Relaxed surfaces of Sb2ZnPd8 (R-3c)

Miller indices refer to the conventional cell with roughly a = 7.5 Å, c = 42.4 Å. A slab's termination, or an adsorbate's site, needn't be the most stable one. Unless it was free, the lattice is the bulk crystal's, which may come from another functional.

A (01-12) slab (64 Pd, 16 Sb and 8 Zn atoms), relaxed in RPBE with the first 44 atoms held:
88
Lattice="7.7327 0 0 0 15.0064 0 0 0 26.7854" pbc="T T F"
Sb 2.661 2.22 5.995
Sb 1.205 9.723 5.995
Pd 0.102 2.97 6.493
Pd 3.764 10.473 6.493
Pd 2.641 4.892 6.728
Pd 1.225 12.396 6.728
Sb 0.049 5.58 6.912
Sb 3.817 13.083 6.912
Pd 4.938 3.209 7.011
Pd 6.661 10.712 7.011
Pd 1.153 0.217 7.296
Pd 2.713 7.72 7.296
Pd 5.234 6.156 7.491
Pd 6.365 13.659 7.491
Pd 3.944 0.576 7.851
Pd 7.655 8.079 7.851
Sb 6.561 1.333 8.204
Sb 5.038 8.836 8.204
Pd 1.957 2.761 8.577
Pd 1.91 10.264 8.577
Pd 6.683 4.175 9.017
Pd 4.916 11.678 9.017
Zn 3.912 4.449 9.086
Zn 7.687 11.952 9.086
Pd 1.433 5.604 9.245
Pd 2.433 13.107 9.245
Pd 3.866 6.933 9.849
Pd 0 14.436 9.849
Pd 4.862 2.232 10.237
Pd 6.737 9.735 10.237
Sb 2.442 0.763 10.264
Pd 6.737 6.797 10.291
Sb 1.424 8.266 10.264
Pd 4.862 14.301 10.291
Pd 0 2.096 10.679
Pd 3.866 9.599 10.679
Pd 2.425 3.453 11.23
Pd 1.442 10.956 11.23
Zn 0 4.612 11.463
Pd 4.973 4.898 11.478
Zn 3.866 12.115 11.463
Pd 6.626 12.401 11.478
Pd 2.03 6.264 12.002
Pd 1.837 13.768 12.002
Sb 6.503 0.136 12.281
Sb 5.096 7.639 12.281
Pd 3.876 0.905 12.703
Pd 7.723 8.408 12.703
Pd 6.429 2.878 13.039
Pd 5.17 10.382 13.039
Pd 1.039 1.265 13.257
Pd 2.827 8.768 13.257
Sb 3.887 3.507 13.441
Sb 7.712 11.01 13.441
Pd 6.721 5.747 13.675
Pd 4.878 13.25 13.675
Pd 1.341 4.152 13.823
Pd 2.526 11.655 13.823
Pd 3.914 6.094 14.252
Pd 7.685 13.597 14.252
Sb 1.252 6.869 14.676
Sb 2.614 14.372 14.676
Pd 5.772 0.768 14.93
Pd 5.827 8.272 14.93
Pd 2.797 2.107 15.391
Zn 0.029 2.49 15.404
Pd 1.069 9.61 15.391
Zn 3.838 9.993 15.404
Pd 5.405 3.763 15.599
Pd 6.194 11.266 15.599
Pd 0.159 5.011 16.289
Pd 3.708 12.514 16.289
Pd 0.932 0.227 16.547
Pd 2.934 7.73 16.547
Pd 2.929 4.826 16.611
Pd 0.937 12.33 16.611
Sb 5.299 6.331 16.805
Sb 6.3 13.834 16.805
Pd 3.908 0.172 17.068
Pd 7.691 7.675 17.068
Pd 6.388 1.567 17.53
Pd 5.211 9.071 17.53
Zn 3.986 2.709 17.689
Pd 1.239 2.814 17.672
Zn 7.613 10.212 17.689
Pd 2.628 10.317 17.672
Pd 6.096 4.209 18.233
Pd 5.503 11.712 18.233

A (01-12) slab (64 Pd, 16 Sb and 8 Zn atoms), relaxed in RPBE with the first 44 atoms held:
88
Lattice="7.7327 0 0 0 15.0064 0 0 0 26.7854" pbc="T T F"
Pd 6.12 4.199 6.053
Pd 5.479 11.702 6.053
Zn 3.991 2.716 6.581
Pd 1.219 2.828 6.606
Zn 7.608 10.22 6.581
Pd 2.647 10.332 6.606
Pd 6.387 1.552 6.749
Pd 5.212 9.055 6.749
Pd 3.9 0.187 7.203
Pd 7.699 7.69 7.203
Sb 5.292 6.333 7.466
Sb 6.307 13.836 7.466
Pd 0.948 0.226 7.745
Pd 2.92 4.828 7.653
Pd 2.918 7.729 7.745
Pd 0.947 12.332 7.653
Pd 0.147 5.042 8.006
Pd 3.719 12.545 8.006
Pd 5.394 3.78 8.678
Pd 6.205 11.283 8.678
Pd 2.794 2.12 8.875
Zn 0.006 2.489 8.862
Pd 1.073 9.623 8.875
Zn 3.86 9.993 8.862
Pd 5.755 0.751 9.356
Pd 5.844 8.255 9.356
Sb 1.221 6.903 9.647
Sb 2.645 14.407 9.647
Pd 3.866 6.098 10.021
Pd 0 13.601 10.021
Pd 1.318 4.155 10.424
Pd 2.548 11.658 10.424
Pd 6.698 5.752 10.638
Pd 4.901 13.255 10.638
Sb 3.866 3.519 10.825
Sb 0 11.022 10.825
Pd 1.034 1.286 11.012
Pd 2.832 8.789 11.012
Pd 6.415 2.882 11.225
Pd 5.184 10.386 11.225
Pd 3.866 0.939 11.628
Pd 0 8.443 11.628
Sb 6.511 0.134 12.002
Sb 5.088 7.637 12.002
Pd 2.036 6.247 12.269
Pd 1.83 13.75 12.269
Zn 0.019 4.588 12.839
Pd 5.001 4.861 12.803
Zn 3.847 12.091 12.839
Pd 6.598 12.364 12.803
Pd 2.432 3.438 13.019
Pd 1.435 10.941 13.019
Pd 7.725 2.099 13.662
Pd 3.874 9.602 13.662
Pd 6.772 6.771 13.95
Pd 4.827 14.274 13.95
Sb 2.449 0.711 14.035
Sb 1.417 8.214 14.035
Pd 4.882 2.221 14.08
Pd 6.717 9.724 14.08
Pd 3.881 6.908 14.39
Pd 7.718 14.412 14.39
Pd 1.451 5.571 15.045
Pd 2.415 13.074 15.045
Zn 3.925 4.441 15.191
Zn 7.674 11.944 15.191
Pd 6.682 4.186 15.278
Pd 4.917 11.689 15.278
Pd 2.008 2.732 15.69
Pd 1.859 10.236 15.69
Sb 6.573 1.296 16.091
Sb 5.026 8.799 16.091
Pd 3.968 0.536 16.434
Pd 7.631 8.039 16.434
Pd 5.222 6.139 16.797
Pd 6.377 13.643 16.797
Pd 1.172 0.184 16.954
Pd 2.694 7.687 16.954
Pd 4.949 3.181 17.261
Pd 6.65 10.685 17.261
Sb 0.048 5.555 17.384
Sb 3.819 13.059 17.384
Pd 2.644 4.857 17.558
Pd 1.223 12.36 17.558
Pd 0.13 2.942 17.764
Pd 3.736 10.445 17.764
Sb 2.678 2.184 18.278
Sb 1.188 9.687 18.278

A (01-12) slab with H added as an adsorbate (1 H, 64 Pd, 16 Sb and 8 Zn atoms), relaxed in RPBE with the first 44 atoms held:
89
Lattice="7.7327 0 0 0 15.0064 0 0 0 26.7854" pbc="T T F"
Sb 2.661 2.22 5.995
Sb 1.205 9.723 5.995
Pd 0.102 2.97 6.493
Pd 3.764 10.473 6.493
Pd 2.641 4.892 6.728
Pd 1.225 12.396 6.728
Sb 0.049 5.58 6.912
Sb 3.817 13.083 6.912
Pd 4.938 3.209 7.011
Pd 6.661 10.712 7.011
Pd 1.153 0.217 7.296
Pd 2.713 7.72 7.296
Pd 5.234 6.156 7.491
Pd 6.365 13.659 7.491
Pd 3.944 0.576 7.851
Pd 7.655 8.079 7.851
Sb 6.561 1.333 8.204
Sb 5.038 8.836 8.204
Pd 1.957 2.761 8.577
Pd 1.91 10.264 8.577
Pd 6.683 4.175 9.017
Pd 4.916 11.678 9.017
Zn 3.912 4.449 9.086
Zn 7.687 11.952 9.086
Pd 1.433 5.604 9.245
Pd 2.433 13.107 9.245
Pd 3.866 6.933 9.849
Pd 0 14.436 9.849
Pd 4.862 2.232 10.237
Pd 6.737 9.735 10.237
Sb 2.442 0.763 10.264
Pd 6.737 6.797 10.291
Sb 1.424 8.266 10.264
Pd 4.862 14.301 10.291
Pd 0 2.096 10.679
Pd 3.866 9.599 10.679
Pd 2.425 3.453 11.23
Pd 1.442 10.956 11.23
Zn 0 4.612 11.463
Pd 4.973 4.898 11.478
Zn 3.866 12.115 11.463
Pd 6.626 12.401 11.478
Pd 2.03 6.264 12.002
Pd 1.837 13.768 12.002
Sb 6.509 0.133 12.287
Sb 5.085 7.642 12.283
Pd 3.886 0.922 12.7
Pd 7.719 8.416 12.695
Pd 6.418 2.866 13.042
Pd 5.167 10.38 13.052
Pd 1.055 1.29 13.239
Pd 2.815 8.776 13.275
Sb 3.883 3.528 13.448
Sb 7.71 11.022 13.446
Pd 6.71 5.738 13.664
Pd 4.883 13.251 13.661
Pd 1.342 4.162 13.84
Pd 2.523 11.651 13.823
Pd 3.906 6.116 14.266
Pd 7.697 13.618 14.258
Sb 1.228 6.881 14.672
Sb 2.62 14.389 14.665
Pd 5.763 0.75 14.949
Pd 5.852 8.271 14.943
Pd 2.815 2.09 15.392
Zn 0.027 2.483 15.397
Pd 1.054 9.633 15.415
Zn 3.836 9.98 15.421
Pd 5.403 3.763 15.603
Pd 6.178 11.312 15.585
Pd 0.143 5.01 16.294
Pd 3.667 12.536 16.256
Pd 0.937 0.228 16.552
Pd 2.919 4.814 16.605
Pd 2.886 7.726 16.558
Pd 0.916 12.329 16.628
Sb 5.273 6.334 16.81
Sb 6.309 13.848 16.862
Pd 3.907 0.167 17.108
Pd 7.682 7.676 17.074
Pd 6.394 1.581 17.533
Pd 5.198 9.027 17.574
Zn 3.986 2.706 17.695
Pd 1.242 2.811 17.666
Zn 7.565 10.218 17.675
Pd 2.653 10.346 17.71
Pd 6.075 4.221 18.244
Pd 5.397 11.696 18.235
H 4.237 10.223 18.597

A (01-12) slab with H added as an adsorbate (1 H, 64 Pd, 16 Sb and 8 Zn atoms), relaxed in RPBE with the first 44 atoms held:
89
Lattice="7.7327 0 0 0 15.0064 0 0 0 26.7854" pbc="T T F"
Pd 6.12 4.199 6.053
Pd 5.479 11.702 6.053
Zn 3.991 2.716 6.581
Pd 1.219 2.828 6.606
Zn 7.608 10.22 6.581
Pd 2.647 10.332 6.606
Pd 6.387 1.552 6.749
Pd 5.212 9.055 6.749
Pd 3.9 0.187 7.203
Pd 7.699 7.69 7.203
Sb 5.292 6.333 7.466
Sb 6.307 13.836 7.466
Pd 0.948 0.226 7.745
Pd 2.92 4.828 7.653
Pd 2.918 7.729 7.745
Pd 0.947 12.332 7.653
Pd 0.147 5.042 8.006
Pd 3.719 12.545 8.006
Pd 5.394 3.78 8.678
Pd 6.205 11.283 8.678
Pd 2.794 2.12 8.875
Zn 0.006 2.489 8.862
Pd 1.073 9.623 8.875
Zn 3.86 9.993 8.862
Pd 5.755 0.751 9.356
Pd 5.844 8.255 9.356
Sb 1.221 6.903 9.647
Sb 2.645 14.407 9.647
Pd 3.866 6.098 10.021
Pd 0 13.601 10.021
Pd 1.318 4.155 10.424
Pd 2.548 11.658 10.424
Pd 6.698 5.752 10.638
Pd 4.901 13.255 10.638
Sb 3.866 3.519 10.825
Sb 0 11.022 10.825
Pd 1.034 1.286 11.012
Pd 2.832 8.789 11.012
Pd 6.415 2.882 11.225
Pd 5.184 10.386 11.225
Pd 3.866 0.939 11.628
Pd 0 8.443 11.628
Sb 6.511 0.134 12.002
Sb 5.088 7.637 12.002
Pd 2.039 6.244 12.269
Pd 1.834 13.744 12.267
Zn 0.014 4.595 12.839
Pd 4.989 4.87 12.801
Zn 3.862 12.103 12.85
Pd 6.616 12.377 12.807
Pd 2.429 3.445 13.031
Pd 1.446 10.937 13.018
Pd 7.725 2.102 13.652
Pd 3.89 9.602 13.663
Pd 6.769 6.781 13.945
Sb 2.464 0.709 14.023
Sb 1.418 8.209 14.02
Pd 4.857 14.289 13.977
Pd 4.883 2.233 14.054
Pd 6.723 9.73 14.088
Pd 3.874 6.906 14.403
Pd 0.01 14.425 14.402
Pd 1.445 5.566 15.046
Pd 2.432 13.071 15.034
Zn 3.909 4.426 15.2
Zn 7.687 11.944 15.194
Pd 6.673 4.194 15.272
Pd 4.927 11.711 15.291
Pd 1.987 2.687 15.706
Pd 1.86 10.216 15.684
Sb 6.566 1.343 16.08
Sb 5.034 8.8 16.099
Pd 3.964 0.556 16.442
Pd 7.646 8.022 16.428
Pd 5.221 6.14 16.803
Pd 6.401 13.661 16.833
Pd 2.708 7.681 16.971
Pd 1.152 0.2 17.062
Pd 4.963 3.215 17.29
Pd 6.665 10.66 17.253
Sb 0.043 5.549 17.389
Sb 3.827 13.082 17.392
Pd 2.641 4.86 17.554
Pd 1.246 12.329 17.583
Pd 3.725 10.468 17.741
Pd 0.129 2.95 17.789
H 0.213 13.827 17.804
Sb 2.696 2.213 18.306
Sb 1.202 9.648 18.285

A (01-12) slab with H added as an adsorbate (1 H, 64 Pd, 16 Sb and 8 Zn atoms), relaxed in RPBE with the first 44 atoms held:
89
Lattice="7.7327 0 0 0 15.0064 0 0 0 26.7854" pbc="T T F"
Sb 2.661 2.22 5.995
Sb 1.205 9.723 5.995
Pd 0.102 2.97 6.493
Pd 3.764 10.473 6.493
Pd 2.641 4.892 6.728
Pd 1.225 12.396 6.728
Sb 0.049 5.58 6.912
Sb 3.817 13.083 6.912
Pd 4.938 3.209 7.011
Pd 6.661 10.712 7.011
Pd 1.153 0.217 7.296
Pd 2.713 7.72 7.296
Pd 5.234 6.156 7.491
Pd 6.365 13.659 7.491
Pd 3.944 0.576 7.851
Pd 7.655 8.079 7.851
Sb 6.561 1.333 8.204
Sb 5.038 8.836 8.204
Pd 1.957 2.761 8.577
Pd 1.91 10.264 8.577
Pd 6.683 4.175 9.017
Pd 4.916 11.678 9.017
Zn 3.912 4.449 9.086
Zn 7.687 11.952 9.086
Pd 1.433 5.604 9.245
Pd 2.433 13.107 9.245
Pd 3.866 6.933 9.849
Pd 0 14.436 9.849
Pd 4.862 2.232 10.237
Pd 6.737 9.735 10.237
Sb 2.442 0.763 10.264
Pd 6.737 6.797 10.291
Sb 1.424 8.266 10.264
Pd 4.862 14.301 10.291
Pd 0 2.096 10.679
Pd 3.866 9.599 10.679
Pd 2.425 3.453 11.23
Pd 1.442 10.956 11.23
Zn 0 4.612 11.463
Pd 4.973 4.898 11.478
Zn 3.866 12.115 11.463
Pd 6.626 12.401 11.478
Pd 2.03 6.264 12.002
Pd 1.837 13.768 12.002
Sb 6.488 0.155 12.28
Sb 5.101 7.656 12.279
Pd 3.863 0.936 12.7
Pd 0.01 8.418 12.689
Pd 6.408 2.878 13.045
Pd 5.167 10.393 13.046
Pd 1.031 1.283 13.256
Pd 2.833 8.779 13.284
Sb 7.711 11.025 13.438
Sb 3.87 3.544 13.452
Pd 4.864 13.268 13.646
Pd 6.722 5.76 13.657
Pd 1.327 4.162 13.843
Pd 2.514 11.661 13.846
Pd 7.667 13.628 14.24
Pd 3.927 6.143 14.276
Sb 1.255 6.873 14.694
Sb 2.602 14.395 14.675
Pd 5.879 8.31 14.931
Pd 5.727 0.764 14.951
Pd 2.797 2.103 15.391
Zn 0.008 2.493 15.405
Pd 1.034 9.617 15.381
Zn 3.854 9.999 15.425
Pd 5.387 3.754 15.609
Pd 6.195 11.318 15.592
Pd 0.117 5.025 16.306
Pd 3.715 12.556 16.262
Pd 0.907 0.24 16.551
Pd 2.898 4.82 16.581
Pd 2.911 7.718 16.613
Pd 0.948 12.357 16.578
Sb 5.303 6.335 16.776
Sb 6.282 13.856 16.849
Pd 3.875 0.189 17.121
Pd 7.68 7.704 17.091
Pd 6.366 1.594 17.539
Pd 5.177 9.035 17.593
Zn 3.956 2.727 17.705
Pd 1.224 2.824 17.669
Pd 2.59 10.344 17.659
Zn 7.572 10.25 17.662
H 3.44 8.855 18.138
Pd 5.446 11.723 18.233
Pd 6.044 4.232 18.253

A (01-12) slab with S added as an adsorbate (64 Pd, 1 S, 16 Sb and 8 Zn atoms), relaxed in RPBE with the first 44 atoms held:
89
Lattice="7.7327 0 0 0 15.0064 0 0 0 26.7854" pbc="T T F"
Sb 2.661 2.22 5.995
Sb 1.205 9.723 5.995
Pd 0.102 2.97 6.493
Pd 3.764 10.473 6.493
Pd 2.641 4.892 6.728
Pd 1.225 12.396 6.728
Sb 0.049 5.58 6.912
Sb 3.817 13.083 6.912
Pd 4.938 3.209 7.011
Pd 6.661 10.712 7.011
Pd 1.153 0.217 7.296
Pd 2.713 7.72 7.296
Pd 5.234 6.156 7.491
Pd 6.365 13.659 7.491
Pd 3.944 0.576 7.851
Pd 7.655 8.079 7.851
Sb 6.561 1.333 8.204
Sb 5.038 8.836 8.204
Pd 1.957 2.761 8.577
Pd 1.91 10.264 8.577
Pd 6.683 4.175 9.017
Pd 4.916 11.678 9.017
Zn 3.912 4.449 9.086
Zn 7.687 11.952 9.086
Pd 1.433 5.604 9.245
Pd 2.433 13.107 9.245
Pd 3.866 6.933 9.849
Pd 0 14.436 9.849
Pd 4.862 2.232 10.237
Pd 6.737 9.735 10.237
Sb 2.442 0.763 10.264
Pd 6.737 6.797 10.291
Sb 1.424 8.266 10.264
Pd 4.862 14.301 10.291
Pd 0 2.096 10.679
Pd 3.866 9.599 10.679
Pd 2.425 3.453 11.23
Pd 1.442 10.956 11.23
Zn 0 4.612 11.463
Pd 4.973 4.898 11.478
Zn 3.866 12.115 11.463
Pd 6.626 12.401 11.478
Pd 2.03 6.264 12.002
Pd 1.837 13.768 12.002
Sb 6.515 0.136 12.283
Sb 5.085 7.623 12.289
Pd 3.886 0.908 12.689
Pd 7.716 8.401 12.7
Pd 5.174 10.369 13.032
Pd 6.439 2.869 13.057
Pd 2.805 8.777 13.235
Pd 1.052 1.267 13.27
Sb 3.902 3.518 13.445
Sb 7.709 11.014 13.44
Pd 6.705 5.723 13.703
Pd 4.886 13.237 13.666
Pd 2.519 11.654 13.828
Pd 1.353 4.145 13.855
Pd 3.888 6.102 14.267
Pd 7.686 13.605 14.256
Sb 1.225 6.837 14.69
Sb 2.637 14.359 14.669
Pd 5.824 8.269 14.924
Pd 5.748 0.775 14.962
Pd 2.845 2.085 15.382
Zn 0.042 2.461 15.435
Pd 1.04 9.585 15.379
Zn 3.815 9.965 15.387
Pd 5.426 3.752 15.607
Pd 6.177 11.265 15.589
Pd 0.178 4.965 16.345
Pd 3.7 12.46 16.291
Pd 0.962 0.208 16.514
Pd 2.957 4.798 16.638
Pd 2.894 7.728 16.56
Pd 0.926 12.306 16.605
Sb 5.251 6.363 16.803
Sb 6.325 13.856 16.811
Pd 3.907 0.119 17.062
Pd 7.65 7.648 17.066
Pd 5.175 9.097 17.516
Pd 6.391 1.5 17.664
Pd 1.34 2.746 17.734
Zn 4.01 2.651 17.68
Zn 7.59 10.187 17.673
Pd 2.583 10.293 17.667
Pd 5.545 11.74 18.236
Pd 5.977 4.265 18.318
S 7.429 2.753 19.313

A (01-12) slab with S added as an adsorbate (64 Pd, 1 S, 16 Sb and 8 Zn atoms), relaxed in RPBE with the first 44 atoms held:
89
Lattice="7.7327 0 0 0 15.0064 0 0 0 26.7854" pbc="T T F"
Sb 2.661 2.22 5.995
Sb 1.205 9.723 5.995
Pd 0.102 2.97 6.493
Pd 3.764 10.473 6.493
Pd 2.641 4.892 6.728
Pd 1.225 12.396 6.728
Sb 0.049 5.58 6.912
Sb 3.817 13.083 6.912
Pd 4.938 3.209 7.011
Pd 6.661 10.712 7.011
Pd 1.153 0.217 7.296
Pd 2.713 7.72 7.296
Pd 5.234 6.156 7.491
Pd 6.365 13.659 7.491
Pd 3.944 0.576 7.851
Pd 7.655 8.079 7.851
Sb 6.561 1.333 8.204
Sb 5.038 8.836 8.204
Pd 1.957 2.761 8.577
Pd 1.91 10.264 8.577
Pd 6.683 4.175 9.017
Pd 4.916 11.678 9.017
Zn 3.912 4.449 9.086
Zn 7.687 11.952 9.086
Pd 1.433 5.604 9.245
Pd 2.433 13.107 9.245
Pd 3.866 6.933 9.849
Pd 0 14.436 9.849
Pd 4.862 2.232 10.237
Pd 6.737 9.735 10.237
Sb 2.442 0.763 10.264
Pd 6.737 6.797 10.291
Sb 1.424 8.266 10.264
Pd 4.862 14.301 10.291
Pd 0 2.096 10.679
Pd 3.866 9.599 10.679
Pd 2.425 3.453 11.23
Pd 1.442 10.956 11.23
Zn 0 4.612 11.463
Pd 4.973 4.898 11.478
Zn 3.866 12.115 11.463
Pd 6.626 12.401 11.478
Pd 2.03 6.264 12.002
Pd 1.837 13.768 12.002
Sb 6.519 0.138 12.292
Sb 5.077 7.632 12.277
Pd 3.922 0.917 12.682
Pd 7.723 8.374 12.69
Pd 5.133 10.39 13.035
Pd 6.457 2.865 13.055
Pd 1.081 1.273 13.22
Pd 2.792 8.759 13.245
Sb 3.917 3.536 13.448
Sb 7.678 10.987 13.439
Pd 6.696 5.73 13.716
Pd 4.883 13.242 13.682
Pd 2.492 11.638 13.827
Pd 1.351 4.154 13.908
Pd 7.679 13.581 14.239
Pd 3.864 6.13 14.267
Sb 2.64 14.33 14.639
Sb 1.182 6.769 14.727
Pd 5.812 8.329 14.882
Pd 5.804 0.782 14.995
Pd 2.935 1.979 15.301
Zn 0.142 2.404 15.423
Pd 0.969 9.528 15.371
Zn 3.731 9.942 15.404
Pd 5.529 3.822 15.557
Pd 6.109 11.281 15.583
Pd 3.631 12.448 16.319
Pd 0.985 0.089 16.522
Pd 0.875 12.218 16.577
Pd 0.279 4.747 16.677
Pd 3.029 4.742 16.655
Sb 5.097 6.49 16.736
Pd 2.733 7.716 16.655
Sb 6.349 13.855 16.832
Pd 7.541 7.515 17.029
Pd 3.972 0.086 17.099
Pd 5.09 9.116 17.503
Zn 4.197 2.573 17.559
Zn 7.517 10.095 17.648
Pd 6.593 1.696 17.651
Pd 1.678 2.436 17.726
Pd 2.509 10.287 17.695
Pd 5.527 11.758 18.241
Pd 5.678 4.492 18.299
S 7.687 3.477 18.806

A (0001) slab (32 Pd, 8 Sb and 4 Zn atoms), relaxed in RPBE with the first 22 atoms held:
44
Lattice="7.7327 0 0 -3.8663 6.6967 0 0 0 28.0928" pbc="T T F"
Pd -0.995 1.769 11.515
Pd 3.866 2.232 11.513
Pd 2.832 4.95 11.515
Pd -1.837 6.674 11.515
Pd 0 4.464 12.029
Sb 5.088 0.117 12.909
Sb 1.424 2.232 12.909
Sb 5.088 4.347 12.909
Pd 0 0 13.789
Pd 3.866 2.232 14.306
Pd -0.995 2.695 14.303
Pd 2.03 4.487 14.303
Pd -1.034 6.211 14.303
Pd 5.184 0.193 15.764
Pd 1.442 2.11 15.764
Pd 4.973 4.393 15.764
Zn 0 4.464 16.041
Sb 0 0 16.491
Zn 3.866 2.232 16.941
Pd -1.107 2.304 17.217
Pd 2.425 4.586 17.217
Pd -1.318 6.503 17.217
Pd 0 0 7.227
Pd 4.989 0.043 7.471
Pd 1.409 2.355 7.471
Pd 5.201 4.3 7.471
Sb 0 4.464 8.547
Pd 2.391 0.037 8.679
Pd 6.505 2.052 8.679
Zn 3.866 2.232 8.706
Pd 2.703 4.607 8.679
Zn 0 0 9.801
Pd 1.362 2.579 10.186
Pd -2.314 4.227 10.186
Pd 0.952 6.587 10.186
Pd 4.995 0.356 18.624
Pd 1.677 2.192 18.624
Pd 4.927 4.148 18.624
Pd 0 4.464 18.886
Pd 0 0 19.233
Sb -1.243 2.294 19.941
Sb 2.501 4.473 19.941
Sb -1.258 6.626 19.941
Pd 3.866 2.232 20.507

A (0001) slab (32 Pd, 8 Sb and 4 Zn atoms), relaxed in RPBE with the first 22 atoms held:
44
Lattice="7.7327 0 0 -3.8663 6.6967 0 0 0 28.0928" pbc="T T F"
Pd 0 0 5.977
Pd 4.989 0.043 6.221
Pd 1.409 2.355 6.221
Pd 5.201 4.3 6.221
Sb 0 4.464 7.297
Pd 2.391 0.037 7.429
Pd 6.505 2.052 7.429
Pd 2.703 4.607 7.429
Zn 3.866 2.232 7.456
Zn 0 0 8.551
Pd 1.362 2.579 8.936
Pd -2.314 4.227 8.936
Pd 0.952 6.587 8.936
Pd -0.995 1.769 10.265
Pd 3.866 2.232 10.263
Pd 2.832 4.95 10.265
Pd -1.837 6.674 10.265
Pd 0 4.464 10.779
Sb 5.088 0.117 11.659
Sb 1.424 2.232 11.659
Sb 5.088 4.347 11.659
Pd 0 0 12.539
Pd -0.992 2.71 13.032
Pd 2.016 4.483 13.032
Pd -1.024 6.201 13.032
Pd 3.866 2.232 13.064
Pd 5.218 0.213 14.467
Pd 1.442 2.071 14.467
Pd 4.939 4.413 14.467
Zn 0 4.464 14.833
Sb 0 0 15.298
Zn 3.866 2.232 15.772
Pd -1.131 2.352 15.923
Pd 2.395 4.541 15.923
Pd -1.264 6.5 15.923
Pd 5.039 0.323 17.342
Pd 1.626 2.172 17.342
Pd 4.934 4.202 17.342
Pd 0 4.464 17.635
Pd 0 0 18.04
Sb -1.245 2.305 18.658
Sb 2.492 4.466 18.658
Sb -1.247 6.622 18.658
Pd 3.866 2.232 19.151

A (0001) slab with H added as an adsorbate (1 H, 32 Pd, 8 Sb and 4 Zn atoms), relaxed in RPBE with the first 22 atoms held:
45
Lattice="7.7327 0 0 -3.8663 6.6967 0 0 0 28.0928" pbc="T T F"
Pd 3.866 2.232 6.336
Sb -1.243 2.294 6.901
Sb 2.501 4.473 6.901
Sb -1.258 6.626 6.901
Pd 0 0 7.609
Pd 0 4.464 7.957
Pd 4.995 0.356 8.218
Pd 1.677 2.192 8.218
Pd 4.927 4.148 8.218
Pd -1.107 2.304 9.625
Pd 2.425 4.586 9.625
Pd -1.318 6.503 9.625
Zn 3.866 2.232 9.902
Sb 0 0 10.352
Zn 0 4.464 10.802
Pd 5.184 0.193 11.078
Pd 1.442 2.11 11.078
Pd 4.973 4.393 11.078
Pd 3.866 2.232 12.537
Pd -0.995 2.695 12.539
Pd 2.03 4.487 12.539
Pd -1.034 6.211 12.539
Pd 3.87 6.686 13.03
Sb 5.071 0.078 13.91
Sb 1.408 2.273 13.913
Sb 5.14 4.344 13.925
Pd 0.002 4.465 14.859
Pd 2.011 0.061 15.28
Pd 6.717 1.689 15.279
Pd 2.907 4.911 15.291
Pd 3.899 2.223 15.397
Pd 1.36 2.597 16.645
Pd -2.293 4.271 16.65
Pd 0.984 6.538 16.64
Zn 3.877 6.673 17.015
Pd 2.402 0.035 18.133
Pd 6.534 2.049 18.107
Zn 3.883 2.206 18.138
Pd 2.733 4.587 18.183
Sb 0.027 4.462 18.287
Pd 4.987 0.07 19.362
Pd 1.425 2.352 19.383
Pd 5.237 4.213 19.395
Pd 0.02 0.024 19.599
H 3.631 4.998 19.806

A (0001) slab with H added as an adsorbate (1 H, 32 Pd, 8 Sb and 4 Zn atoms), relaxed in RPBE with the first 22 atoms held:
45
Lattice="7.7327 0 0 -3.8663 6.6967 0 0 0 28.0928" pbc="T T F"
Pd 3.866 2.232 6.336
Sb -1.243 2.294 6.901
Sb 2.501 4.473 6.901
Sb -1.258 6.626 6.901
Pd 0 0 7.609
Pd 0 4.464 7.957
Pd 4.995 0.356 8.218
Pd 1.677 2.192 8.218
Pd 4.927 4.148 8.218
Pd -1.107 2.304 9.625
Pd 2.425 4.586 9.625
Pd -1.318 6.503 9.625
Zn 3.866 2.232 9.902
Sb 0 0 10.352
Zn 0 4.464 10.802
Pd 5.184 0.193 11.078
Pd 1.442 2.11 11.078
Pd 4.973 4.393 11.078
Pd 3.866 2.232 12.537
Pd -0.995 2.695 12.539
Pd 2.03 4.487 12.539
Pd -1.034 6.211 12.539
Pd 0 0 13.035
Sb 5.07 0.083 13.909
Sb 1.404 2.265 13.909
Sb 5.126 4.349 13.909
Pd 0 4.464 14.84
Pd 2.049 0.053 15.272
Pd 6.662 1.748 15.272
Pd 2.888 4.895 15.272
Pd 3.866 2.232 15.423
Pd 1.313 2.578 16.633
Pd -2.291 4.271 16.633
Pd 0.978 6.545 16.633
Zn 0 0 16.91
Pd 2.363 0.058 18.115
Pd 6.501 2.018 18.115
Pd 2.735 4.621 18.115
Zn 3.866 2.232 18.203
Sb 0 4.464 18.292
Pd 4.985 0.02 19.369
Pd 1.391 2.37 19.369
Pd 5.223 4.308 19.369
Pd 0 0 19.647
H 0 0 21.204

A (0001) slab with S added as an adsorbate (32 Pd, 1 S, 8 Sb and 4 Zn atoms), relaxed in RPBE with the first 22 atoms held:
45
Lattice="7.7327 0 0 -3.8663 6.6967 0 0 0 28.0928" pbc="T T F"
Pd 3.866 2.232 6.336
Sb -1.243 2.294 6.901
Sb 2.501 4.473 6.901
Sb -1.258 6.626 6.901
Pd 0 0 7.609
Pd 0 4.464 7.957
Pd 4.995 0.356 8.218
Pd 1.677 2.192 8.218
Pd 4.927 4.148 8.218
Pd -1.107 2.304 9.625
Pd 2.425 4.586 9.625
Pd -1.318 6.503 9.625
Zn 3.866 2.232 9.902
Sb 0 0 10.352
Zn 0 4.464 10.802
Pd 5.184 0.193 11.078
Pd 1.442 2.11 11.078
Pd 4.973 4.393 11.078
Pd 3.866 2.232 12.537
Pd -0.995 2.695 12.539
Pd 2.03 4.487 12.539
Pd -1.034 6.211 12.539
Pd 7.712 0.003 13.039
Sb 5.069 0.067 13.936
Sb 1.395 2.281 13.927
Sb 5.134 4.334 13.927
Pd 0.007 4.471 14.965
Pd 1.963 0.015 15.252
Pd 6.691 1.749 15.321
Pd 2.905 4.901 15.299
Pd 3.879 2.195 15.366
Pd 1.392 2.501 16.67
Pd -2.347 4.24 16.701
Pd 1.031 6.595 16.708
Zn 3.79 6.689 17.031
Pd 2.335 0.071 18.024
Zn 3.91 2.228 18.081
Sb 0.083 4.404 18.087
Pd 2.757 4.562 18.215
Pd 6.471 2.045 18.255
Pd 1.5 2.298 19.46
Pd -2.276 4.465 19.491
Pd 0.863 6.651 19.498
Pd 3.61 6.673 19.677
S 1.932 0.07 20.346
